Relaxed structures: HgScAu2Si2

In HgScAu2Si2, a fraction x of the Hg atoms was replaced by Ag. Every composition used one cell of 12 atoms with 2 of these sites, and the atoms and the lattice relaxed.

HgScAu2Si2 (Amm2), relaxed in r2SCAN (our DFT code):
{"group": "Amm2", "cell": {"a": 7.188, "b": 4.214, "c": 7.321}, "sites": [["Au", "4c", 0.265, 0, 0.3335], ["Hg", "2b", 0.5, 0, 0.0007], ["Sc", "2a", 0, 0, 0.9998], ["Si", "4c", 0.1799, 0, 0.6663]]}

HgScAu2Si2 (Amm2), relaxed in PBEsol (our DFT code):
{"group": "Amm2", "cell": {"a": 7.018, "b": 4.193, "c": 7.283}, "sites": [["Au", "4c", 0.2691, 0, 0.3335], ["Hg", "2b", 0.5, 0, 0.0007], ["Sc", "2a", 0, 0, 0.9998], ["Si", "4c", 0.1849, 0, 0.6663]]}

HgScAu2Si2 (Amm2), relaxed in r2SCAN+SOC (our DFT code):
{"group": "Amm2", "cell": {"a": 7.176, "b": 4.196, "c": 7.283}, "sites": [["Au", "4c", 0.2675, 0, 0.3334], ["Hg", "2b", 0.5, 0, 0.0008], ["Sc", "2a", 0, 0, 0.9998], ["Si", "4c", 0.182, 0, 0.6663]]}

HgScAu2Si2 (Amm2), relaxed in HSE06 (our DFT code):
{"group": "Amm2", "cell": {"a": 7.11, "b": 4.222, "c": 7.333}, "sites": [["Au", "4c", 0.2663, 0, 0.3335], ["Hg", "2b", 0.5, 0, 0.0007], ["Sc", "2a", 0, 0, 0.9998], ["Si", "4c", 0.1825, 0, 0.6662]]}

HgScAu2Si2 (Amm2), relaxed in HSE03 (our DFT code):
{"group": "Amm2", "cell": {"a": 7.12, "b": 4.227, "c": 7.342}, "sites": [["Au", "4c", 0.2657, 0, 0.3335], ["Hg", "2b", 0.5, 0, 0.0007], ["Sc", "2a", 0, 0, 0.9998], ["Si", "4c", 0.1821, 0, 0.6662]]}

AgHgSc2Au4Si4 (Imm2), relaxed in PBEsol (our DFT code):
{"group": "Imm2", "cell": {"a": 4.234, "b": 13.404, "c": 7.371}, "sites": [["Ag", "2b", 0, 0.5, 0.0025], ["Au", "4d", 0, 0.1172, 0.3335], ["Au", "4d", 0, 0.382, 0.3331], ["Hg", "2a", 0, 0, 0.0019], ["Sc", "4d", 0, 0.2507, 0.9998], ["Si", "4d", 0, 0.149, 0.6639], ["Si", "4d", 0, 0.3445, 0.6675]]}

AgHgSc2Au4Si4 (Imm2), relaxed in rMS-RPBEl (VASP):
{"group": "Imm2", "cell": {"a": 4.261, "b": 13.542, "c": 7.423}, "sites": [["Ag", "2b", 0, 0.5, 0.9966], ["Au", "4d", 0, 0.1187, 0.6665], ["Au", "4d", 0, 0.3809, 0.667], ["Hg", "2a", 0, 0, 0.9975], ["Sc", "4d", 0, 0.2503, 0.0005], ["Si", "4d", 0, 0.1479, 0.3363], ["Si", "4d", 0, 0.3455, 0.3326]]}

AgHgSc2Au4Si4 (Imm2), relaxed in r2SCAN+SOC (our DFT code):
{"group": "Imm2", "cell": {"a": 4.235, "b": 13.79, "c": 7.359}, "sites": [["Ag", "2b", 0, 0.5, 0.9988], ["Au", "4d", 0, 0.1188, 0.6668], ["Au", "4d", 0, 0.3818, 0.6667], ["Hg", "2a", 0, 0, 0.9973], ["Sc", "4d", 0, 0.2509, 0.0002], ["Si", "4d", 0, 0.1512, 0.3354], ["Si", "4d", 0, 0.3427, 0.3328]]}

AgHgSc2Au4Si4 (Imm2), relaxed in HSE06 (our DFT code):
{"group": "Imm2", "cell": {"a": 4.282, "b": 13.547, "c": 7.446}, "sites": [["Ag", "2b", 0, 0.5, 0.9977], ["Au", "4d", 0, 0.1214, 0.6669], ["Au", "4d", 0, 0.3788, 0.6666], ["Hg", "2a", 0, 0, 0.9978], ["Sc", "4d", 0, 0.2503, 0.0003], ["Si", "4d", 0, 0.1505, 0.336], ["Si", "4d", 0, 0.3423, 0.3325]]}

AgHgSc2Au4Si4 (Imm2), relaxed in HSE03 (our DFT code):
{"group": "Imm2", "cell": {"a": 4.282, "b": 13.588, "c": 7.446}, "sites": [["Ag", "2b", 0, 0.5, 0.9978], ["Au", "4d", 0, 0.1211, 0.6668], ["Au", "4d", 0, 0.3791, 0.6667], ["Hg", "2a", 0, 0, 0.9977], ["Sc", "4d", 0, 0.2504, 0.0003], ["Si", "4d", 0, 0.1508, 0.3359], ["Si", "4d", 0, 0.3423, 0.3326]]}

AgScAu2Si2 (Amm2), relaxed in r2SCAN (our DFT code):
{"group": "Amm2", "cell": {"a": 6.556, "b": 4.301, "c": 7.474}, "sites": [["Ag", "2b", 0.5, 0, 0.0008], ["Au", "4c", 0.255, 0, 0.3334], ["Sc", "2a", 0, 0, 0.0001], ["Si", "4c", 0.1999, 0, 0.6661]]}

AgScAu2Si2 (Amm2), relaxed in PBEsol (our DFT code):
{"group": "Amm2", "cell": {"a": 6.378, "b": 4.285, "c": 7.441}, "sites": [["Ag", "2b", 0.5, 0, 0.0006], ["Au", "4c", 0.2571, 0, 0.3334], ["Sc", "2a", 0, 0, 0.0001], ["Si", "4c", 0.2067, 0, 0.6662]]}

AgScAu2Si2 (Amm2), relaxed in r2SCAN+SOC (our DFT code):
{"group": "Amm2", "cell": {"a": 6.56, "b": 4.29, "c": 7.447}, "sites": [["Ag", "2b", 0.5, 0, 0.0003], ["Au", "4c", 0.2547, 0, 0.3334], ["Sc", "2a", 0, 0, 0.0002], ["Si", "4c", 0.2016, 0, 0.6664]]}

AgScAu2Si2 (Amm2), relaxed in HSE06 (our DFT code):
{"group": "Amm2", "cell": {"a": 6.491, "b": 4.325, "c": 7.502}, "sites": [["Ag", "2b", 0.5, 0, 0.0003], ["Au", "4c", 0.251, 0, 0.3334], ["Sc", "2a", 0, 0, 0.0001], ["Si", "4c", 0.2012, 0, 0.6664]]}

AgScAu2Si2 (Amm2), relaxed in HSE03 (our DFT code):
{"group": "Amm2", "cell": {"a": 6.506, "b": 4.324, "c": 7.505}, "sites": [["Ag", "2b", 0.5, 0, 0.0005], ["Au", "4c", 0.2517, 0, 0.3334], ["Sc", "2a", 0, 0, 0.0001], ["Si", "4c", 0.201, 0, 0.6663]]}
